Relaxed structures from a DFT study of AlH2 adsorbed on Al/Ni-terminated NiAl(110)

They can include metastable forms and reference structures, such as a clean host or a free molecule. Learned potentials proposed many of the starting structures, and made any amorphous part.

A slab (Al33H2Ni32), relaxed in rev-vdW-DF2 with the first 32 atoms held:
67
Lattice="9.9787 0 0 -3.3262 9.408 0 0 0 22.5" pbc="T T F"
Ni 0 0 6
Al 2.495 0 6
Ni 4.989 0 6
Al 7.484 0 6
Al -0.832 2.352 6
Ni 1.663 2.352 6
Al 4.158 2.352 6
Ni 6.652 2.352 6
Ni -1.663 4.704 6
Al 0.832 4.704 6
Ni 3.326 4.704 6
Al 5.821 4.704 6
Al -2.495 7.056 6
Ni 0 7.056 6
Al 2.495 7.056 6
Ni 4.989 7.056 6
Al 0.832 1.176 8.037
Ni 3.326 1.176 8.037
Al 5.821 1.176 8.037
Ni 8.316 1.176 8.037
Ni 0 3.528 8.037
Al 2.495 3.528 8.037
Ni 4.989 3.528 8.037
Al 7.484 3.528 8.037
Al -0.832 5.88 8.037
Ni 1.663 5.88 8.037
Al 4.158 5.88 8.037
Ni 6.653 5.88 8.037
Ni -1.663 8.232 8.037
Al 0.832 8.232 8.037
Ni 3.326 8.232 8.037
Al 5.821 8.232 8.037
Ni 1.654 2.355 10.029
Al 4.157 2.354 10.043
Ni 6.651 2.352 10.034
Ni -1.657 4.697 10.029
Al -2.492 7.055 10.043
Ni 4.978 7.065 10.033
Ni -3.325 9.406 10.034
Ni 1.676 9.4 10.033
Al 2.494 0.001 10.052
Al 7.488 0.005 10.063
Al 9.141 2.343 10.051
Al 0.841 4.717 10.091
Ni 3.315 4.72 10.067
Al 5.823 4.704 10.052
Al 2.485 7.042 10.091
Ni 0.019 7.05 10.067
Ni 3.32 1.204 11.968
Ni 8.319 1.181 11.992
Ni -0.029 3.486 11.964
Ni 4.992 3.507 11.972
Ni 6.682 5.883 11.968
Ni -1.683 8.227 11.972
Ni 3.333 8.242 12.034
Al 2.498 3.509 12.143
Al -0.849 5.876 12.143
Al 4.235 5.858 12.118
Al 0.786 8.297 12.118
Al 0.83 1.171 12.171
Al 5.819 1.17 12.172
Al 7.48 3.524 12.171
Ni 1.645 5.853 12.208
Al 5.817 8.227 12.172
H 1.506 5.66 13.744
Al 2.576 7.169 13.981
H 2.672 7.307 15.557

A slab (Al33H2Ni32), relaxed in rev-vdW-DF2 with the first 32 atoms held:
67
Lattice="9.9787 0 0 -3.3262 9.408 0 0 0 22.5" pbc="T T F"
Ni 0 0 6
Al 2.495 0 6
Ni 4.989 0 6
Al 7.484 0 6
Al -0.832 2.352 6
Ni 1.663 2.352 6
Al 4.158 2.352 6
Ni 6.652 2.352 6
Ni -1.663 4.704 6
Al 0.832 4.704 6
Ni 3.326 4.704 6
Al 5.821 4.704 6
Al -2.495 7.056 6
Ni 0 7.056 6
Al 2.495 7.056 6
Ni 4.989 7.056 6
Al 0.832 1.176 8.037
Ni 3.326 1.176 8.037
Al 5.821 1.176 8.037
Ni 8.316 1.176 8.037
Ni 0 3.528 8.037
Al 2.495 3.528 8.037
Ni 4.989 3.528 8.037
Al 7.484 3.528 8.037
Al -0.832 5.88 8.037
Ni 1.663 5.88 8.037
Al 4.158 5.88 8.037
Ni 6.653 5.88 8.037
Ni -1.663 8.232 8.037
Al 0.832 8.232 8.037
Ni 3.326 8.232 8.037
Al 5.821 8.232 8.037
Ni 0.011 -0.001 10.037
Ni 4.99 0.004 10.035
Al -0.829 2.343 10.039
Al 4.164 2.348 10.038
Ni 6.649 2.35 10.035
Ni 8.311 4.699 10.033
Ni 4.994 7.046 10.037
Ni 0.004 7.062 10.033
Al 2.505 7.056 10.039
Ni 1.687 2.365 10.077
Al 0.821 4.711 10.057
Ni 3.322 4.677 10.077
Al 5.825 4.705 10.058
Al -2.49 7.053 10.064
Al -0.832 9.404 10.058
Al 4.172 9.398 10.054
Ni 3.388 1.178 11.987
Ni 8.352 1.167 11.973
Ni -0.046 3.509 11.952
Ni 5.008 3.469 11.988
Ni 1.666 5.93 11.952
Ni 6.663 5.874 11.987
Ni -1.654 8.224 11.987
Ni 3.347 8.201 11.973
Al 5.881 1.133 12.136
Al 0.865 1.168 12.165
Al 7.475 3.515 12.171
Al -0.827 5.877 12.161
Al 4.176 5.851 12.165
Al 0.841 8.245 12.171
Al 5.837 8.221 12.165
Al 2.404 3.592 12.251
Al 4.013 2.453 13.971
H 2.58 3.467 14.007
H 4.383 2.194 15.492
